Relaxed structures: Ibam Ba2ZnSb2(010) on P-31m CdAs2O6(10-10)

1 cell of Ba2ZnSb2(010) on 2 of CdAs2O6(10-10), with [001] along [1-21-3]; the film is strained by −1.3% and −4.6% in the plane and +2.0% along its normal. The learned potential PET-MAD placed the film on the substrate, for up to three pairs of terminations. DFT then relaxed up to 6 Å on each side of the interface, with the rest of the substrate held and the rest of the film rigid, and the same atoms of each slab alone.

The interface (20 As, 16 Ba, 10 Cd, 60 O, 16 Sb and 8 Zn atoms), relaxed in r2SCAN+rVV10:
130
Lattice="4.8442 4.8772 0 -4.8442 4.8772 0 0 0 64" pbc="T T F"
O -1.245 1.444 7.487
O 1.259 3.412 7.469
O -1.245 6.322 7.487
O 1.259 8.289 7.469
As -2.419 7.308 8.089
As 2.425 7.308 8.089
Cd -0.002 4.877 9.091
Cd 4.842 4.877 9.091
O -1.722 3.436 9.414
O 3.122 3.436 9.414
O -3.124 6.314 9.415
O 1.72 6.314 9.415
As -2.422 7.314 10.823
As 2.422 7.314 10.823
O -0.917 1.403 10.935
O 0.917 3.471 10.934
O -0.917 6.28 10.935
O 0.917 8.349 10.934
O -1.513 3.456 12.019
O 3.331 3.456 12.019
O -3.331 6.298 12.021
O 1.514 6.298 12.021
As 0 2.437 12.159
As 0 7.315 12.159
O -0.602 1.415 13.561
O 0.602 3.462 13.561
Cd -2.422 4.877 13.561
Cd 2.422 4.877 13.561
O -0.602 6.293 13.561
O 0.602 8.339 13.561
As 0 2.439 14.96
As 0 7.316 14.96
O -1.512 3.462 15.137
O 3.332 3.462 15.137
O -3.332 6.293 15.137
O 1.512 6.293 15.137
O -0.91 1.415 16.181
O 0.91 3.462 16.181
O -0.91 6.293 16.181
O 0.91 8.339 16.181
As -2.422 2.439 16.358
As 2.422 2.439 16.358
Cd 0 0 17.756
O -1.82 3.462 17.756
O 3.025 3.462 17.756
Cd 0 4.877 17.756
O -3.025 6.293 17.756
O 1.82 6.293 17.756
As -2.422 2.439 19.155
As 2.422 2.439 19.155
O -0.91 1.415 19.332
O 0.91 3.462 19.332
O -0.91 6.293 19.332
O 0.91 8.339 19.332
O -1.512 3.462 20.376
O 3.332 3.462 20.376
O -3.332 6.293 20.376
O 1.512 6.293 20.376
As 0 2.439 20.553
As 0 7.316 20.553
O -0.602 1.415 21.952
O 0.602 3.462 21.952
Cd -2.422 4.877 21.952
Cd 2.422 4.877 21.952
O -0.602 6.293 21.952
O 0.602 8.339 21.952
As 0 2.437 23.348
As 0.008 7.317 23.347
O 3.344 3.46 23.548
O 1.518 6.292 23.52
O -1.509 3.478 23.563
O -3.333 6.275 23.551
O -0.898 1.418 24.596
O 0.922 3.471 24.575
O -0.907 6.277 24.616
O 0.902 8.319 24.632
As -2.416 7.305 24.74
As 2.418 7.299 24.742
Cd -0.046 4.837 26.117
O 1.815 6.19 26.131
Cd 0.002 0.035 26.255
O -1.826 3.407 26.251
O 3.122 3.47 26.25
O -3.109 6.371 26.268
As 2.119 2.737 27.511
As 2.511 7.097 27.508
O 0.811 3.716 27.867
O -1.022 1.301 28.02
O 1.227 7.715 28.338
O -2.065 6.829 28.799
Ba 0.374 1.948 30.435
Ba -0.026 7.074 30.579
Sb -2.079 4.317 31.381
Sb 2.49 4.697 31.361
Zn 0.217 4.48 32.774
Zn 2.644 6.937 32.787
Sb 0.055 2.235 34.339
Sb 0.402 6.727 34.371
Ba 2.855 4.287 34.824
Ba -2.401 4.685 34.841
Ba 0.009 2.261 38
Ba 0.45 6.709 38.001
Sb 2.854 4.285 38.42
Sb -2.397 4.683 38.422
Zn -2.197 6.922 40.004
Zn 0.226 9.362 40.013
Sb 0.431 1.846 41.596
Sb 0.024 7.122 41.595
Ba -1.974 4.269 42.015
Ba 2.428 4.699 42.015
Ba 0.45 1.832 45.227
Ba 0.009 7.138 45.226
Sb -1.99 4.285 45.646
Sb 2.447 4.683 45.648
Zn 0.226 4.484 47.239
Zn 2.647 6.922 47.23
Sb 0.024 2.244 48.821
Sb 0.431 6.723 48.822
Ba 2.871 4.269 49.241
Ba -2.416 4.699 49.241
Ba 0.008 2.266 52.388
Ba 0.445 6.716 52.392
Sb 2.829 4.296 52.865
Sb -2.379 4.684 52.867
Zn -2.199 6.931 54.397
Zn 0.221 9.373 54.391
Sb 0.404 1.865 55.976
Sb 0.045 7.122 55.972
Ba -2.018 4.315 56.389
Ba 2.464 4.668 56.391

The strained slab of Ibam Ba2ZnSb2(010) alone (16 Ba, 16 Sb and 8 Zn atoms), relaxed in r2SCAN+rVV10:
40
Lattice="4.8442 4.8772 0 -4.8442 4.8772 0 0 0 40.32" pbc="T T F"
Ba 0.424 1.887 7.434
Ba 0.06 7.118 7.434
Sb -2.004 4.315 7.78
Sb 2.488 4.689 7.779
Zn 0.242 4.503 9.356
Zn 2.664 6.941 9.362
Sb 0.051 2.265 10.933
Sb 0.433 6.738 10.933
Ba 2.876 4.295 11.335
Ba -2.391 4.707 11.337
Ba 0.018 2.271 14.54
Ba 0.459 6.718 14.541
Sb 2.864 4.294 14.96
Sb -2.388 4.692 14.963
Zn -2.187 6.931 16.544
Zn 0.235 9.371 16.553
Sb 0.441 1.855 18.136
Sb 0.034 7.131 18.135
Ba -1.964 4.279 18.555
Ba 2.437 4.708 18.555
Ba 0.459 1.841 21.767
Ba 0.018 7.148 21.766
Sb -1.981 4.294 22.187
Sb 2.457 4.692 22.189
Zn 0.235 4.494 23.78
Zn 2.657 6.931 23.77
Sb 0.034 2.253 25.361
Sb 0.441 6.732 25.363
Ba 2.88 4.279 25.781
Ba -2.407 4.708 25.781
Ba 0.017 2.275 28.929
Ba 0.455 6.726 28.932
Sb 2.839 4.306 29.406
Sb -2.369 4.694 29.408
Zn -2.19 6.94 30.937
Zn 0.231 9.383 30.931
Sb 0.414 1.874 32.517
Sb 0.055 7.131 32.513
Ba -2.009 4.325 32.929
Ba 2.474 4.677 32.931
